Relaxed structures: Fddd TiSi2(111) on Cmcm SrSn(001)

4 cells of TiSi2(111) on 3 of SrSn(001), with [11-2] along [310]; the film is strained by +2.5% and −0.5% in the plane and −0.1% along its normal. The learned potential PET-MAD placed the film on the substrate, for up to three pairs of terminations. DFT then relaxed up to 6 Å on each side of the interface, with the rest of the substrate held and the rest of the film rigid, and the same atoms of each slab alone.

The interface (64 Si, 18 Sn, 18 Sr and 32 Ti atoms), relaxed in r2SCAN+rVV10:
132
Lattice="7.6062 6.0337 0 -7.6062 6.0337 0 0 0 40.32" pbc="T T F"
Sr 0.002 1.583 6.547
Sr -2.533 7.617 6.547
Sr 2.538 7.617 6.547
Sn -5.069 5.172 6.553
Sn 0.002 5.172 6.553
Sn 5.072 5.172 6.553
Sr -2.532 4.346 8.851
Sr 2.538 4.346 8.851
Sn -5.071 6.895 8.878
Sn -0.001 6.895 8.878
Sn 5.07 6.895 8.878
Sr 0.003 10.379 8.851
Sr 0 1.642 11.18
Sn -5.071 5.078 11.18
Sn 0 5.078 11.18
Sn 5.071 5.078 11.18
Sr -2.535 7.675 11.18
Sr 2.535 7.675 11.18
Sr -2.537 4.384 13.423
Sr 2.525 4.377 13.434
Sn -5.093 6.944 13.446
Sn 0.024 6.943 13.454
Sn 5.064 6.952 13.477
Sr -0.016 10.431 13.464
Sr -2.533 7.739 15.611
Sn 4.988 5.045 15.693
Sn -5.043 5.098 15.687
Sn -0.006 5.064 15.664
Sr -0.029 1.622 15.805
Sr 2.561 7.634 15.778
Sr -2.446 4.287 17.827
Sn -0.167 7.209 17.826
Sn -4.87 7.182 17.85
Sr 0.194 10.559 17.906
Sr 2.271 4.453 18.079
Sn 5.13 6.72 18.166
Si 5.381 4.399 19.826
Si -0.334 2.786 19.938
Si 1.598 7.22 19.878
Si -4.014 5.864 19.953
Si -0.755 6.514 20.428
Si -2.569 2.053 20.698
Ti 1.717 1.52 20.841
Si 3.263 3.499 20.804
Si -6.306 5.01 20.786
Ti 3.626 6.06 20.887
Ti -0.257 9.028 20.929
Ti -2.119 4.507 21.018
Ti 0.936 4.576 21.732
Ti 6.645 6.095 21.707
Ti 2.822 9.074 21.705
Ti -2.861 7.562 21.799
Si -2.427 10.068 22.247
Si -0.563 2.566 22.292
Si -4.36 5.529 22.317
Si 1.314 7.083 22.283
Si 2.425 2.564 23.096
Si -1.369 5.596 23.105
Si 4.341 7.08 23.087
Si 0.523 10.122 23.098
Si 2.895 5.036 23.348
Si -6.602 6.545 23.338
Si -0.886 8.065 23.347
Si -2.806 3.518 23.363
Si 0.28 3.609 24.319
Si 5.963 5.117 24.312
Si -3.539 6.618 24.337
Si 2.172 8.133 24.319
Ti -1.3 1.589 24.615
Ti -5.117 4.609 24.634
Ti 0.604 6.123 24.617
Ti -3.197 9.13 24.621
Ti 1.782 1.629 25.538
Ti -2.021 4.646 25.538
Ti 3.683 6.154 25.538
Ti -0.12 9.171 25.538
Si 2.146 4.142 25.851
Si -1.658 7.159 25.851
Si 4.047 8.668 25.851
Si 0.244 11.684 25.851
Si -0.51 2.654 26.78
Si 5.194 4.162 26.78
Si -4.313 5.671 26.78
Si 1.391 7.179 26.78
Si -0.061 5.139 27.075
Si 5.643 6.647 27.075
Si -3.864 8.156 27.075
Si 1.84 9.664 27.075
Si -2.718 3.652 27.997
Si 2.986 5.161 27.997
Si -6.521 6.669 27.997
Si -0.817 8.178 27.997
Ti 1.448 3.151 28.316
Ti -2.355 6.168 28.316
Ti 3.349 7.677 28.316
Ti -0.454 10.693 28.316
Ti -1.171 1.692 29.224
Ti -4.974 4.709 29.224
Ti 0.731 6.218 29.224
Ti -3.072 9.234 29.224
Si -0.868 4.2 29.526
Si 4.836 5.708 29.526
Si -4.671 7.217 29.526
Si 1.033 8.725 29.526
Si -3.46 2.746 30.5
Si 2.245 4.255 30.5
Si -7.263 5.763 30.5
Si -1.558 7.271 30.5
Si 0.798 2.213 30.786
Si -3.005 5.23 30.786
Si 2.699 6.739 30.786
Si -1.104 9.755 30.786
Si 0.06 5.247 31.493
Si 5.764 6.755 31.493
Si -3.744 8.263 31.493
Si 1.961 9.772 31.493
Ti -1.499 3.259 32.113
Ti 4.205 4.767 32.113
Ti -5.302 6.276 32.113
Ti 0.402 7.784 32.113
Ti 1.591 3.34 32.922
Ti -2.212 6.357 32.922
Ti 3.492 7.866 32.922
Ti -0.311 10.882 32.922
Si 0.176 1.322 33.255
Si -3.627 4.339 33.255
Si 2.078 5.847 33.255
Si -1.725 8.864 33.255
Si -0.15 5.13 33.816
Si 5.555 6.638 33.816
Si -3.953 8.147 33.816
Si 1.752 9.655 33.816

The strained slab of Fddd TiSi2(111) alone (64 Si and 32 Ti atoms), relaxed in r2SCAN+rVV10:
96
Lattice="7.6062 6.0337 0 -7.6062 6.0337 0 0 0 26.88" pbc="T T F"
Si -0.396 2.697 6.499
Si -4.199 5.714 6.499
Si 1.505 7.222 6.499
Si -2.298 10.24 6.499
Si 3.104 3.478 7.145
Si -0.699 6.495 7.145
Si 5.006 8.004 7.145
Si 1.203 11.021 7.145
Ti 1.652 1.467 7.431
Ti -2.151 4.483 7.431
Ti 3.554 5.992 7.431
Ti -0.249 9.009 7.431
Ti 0.924 4.561 8.226
Ti 6.629 6.07 8.226
Ti -2.879 7.578 8.226
Ti 2.825 9.087 8.226
Si -0.594 2.546 8.834
Si 5.111 4.055 8.834
Si -4.397 5.563 8.834
Si 1.308 7.072 8.834
Si 2.427 2.581 9.581
Si -1.376 5.598 9.581
Si 4.329 7.106 9.581
Si 0.526 10.123 9.581
Si -2.812 3.547 9.86
Si 2.893 5.055 9.86
Si -6.615 6.564 9.86
Si -0.91 8.072 9.86
Si 0.262 3.618 10.837
Si 5.966 5.126 10.837
Si -3.542 6.635 10.837
Si 2.163 8.143 10.837
Ti -1.317 1.608 11.129
Ti -5.12 4.624 11.129
Ti 0.585 6.133 11.129
Ti -3.218 9.15 11.129
Ti 1.775 1.639 12.053
Ti -2.029 4.656 12.053
Ti 3.676 6.164 12.053
Ti -0.127 9.181 12.053
Si 2.138 4.153 12.366
Si -1.665 7.17 12.366
Si 4.04 8.678 12.366
Si 0.237 11.695 12.366
Si -0.517 2.664 13.295
Si 5.187 4.173 13.295
Si -4.32 5.681 13.295
Si 1.384 7.19 13.295
Si -0.068 5.149 13.59
Si 5.636 6.658 13.59
Si -3.872 8.166 13.59
Si 1.833 9.675 13.59
Si -2.725 3.663 14.512
Si 2.979 5.171 14.512
Si -6.529 6.68 14.512
Si -0.824 8.188 14.512
Ti 1.441 3.162 14.831
Ti -2.363 6.178 14.831
Ti 3.342 7.687 14.831
Ti -0.461 10.704 14.831
Ti -1.178 1.703 15.739
Ti -4.981 4.719 15.739
Ti 0.724 6.228 15.739
Ti -3.079 9.245 15.739
Si -0.876 4.21 16.041
Si 4.829 5.719 16.041
Si -4.679 7.227 16.041
Si 1.026 8.736 16.041
Si -3.467 2.757 17.015
Si 2.237 4.265 17.015
Si -7.27 5.774 17.015
Si -1.566 7.282 17.015
Si 0.791 2.224 17.301
Si -3.012 5.241 17.301
Si 2.692 6.749 17.301
Si -1.111 9.766 17.301
Si 0.052 5.257 18.007
Si 5.757 6.765 18.007
Si -3.751 8.274 18.007
Si 1.954 9.782 18.007
Ti -1.506 3.269 18.628
Ti 4.198 4.778 18.628
Ti -5.309 6.286 18.628
Ti 0.395 7.795 18.628
Ti 1.583 3.351 19.436
Ti -2.22 6.367 19.436
Ti 3.485 7.876 19.436
Ti -0.318 10.893 19.436
Si 0.169 1.332 19.77
Si -3.634 4.349 19.77
Si 2.07 5.857 19.77
Si -1.733 8.874 19.77
Si -0.157 5.14 20.331
Si 5.548 6.649 20.331
Si -3.96 8.157 20.331
Si 1.745 9.665 20.331
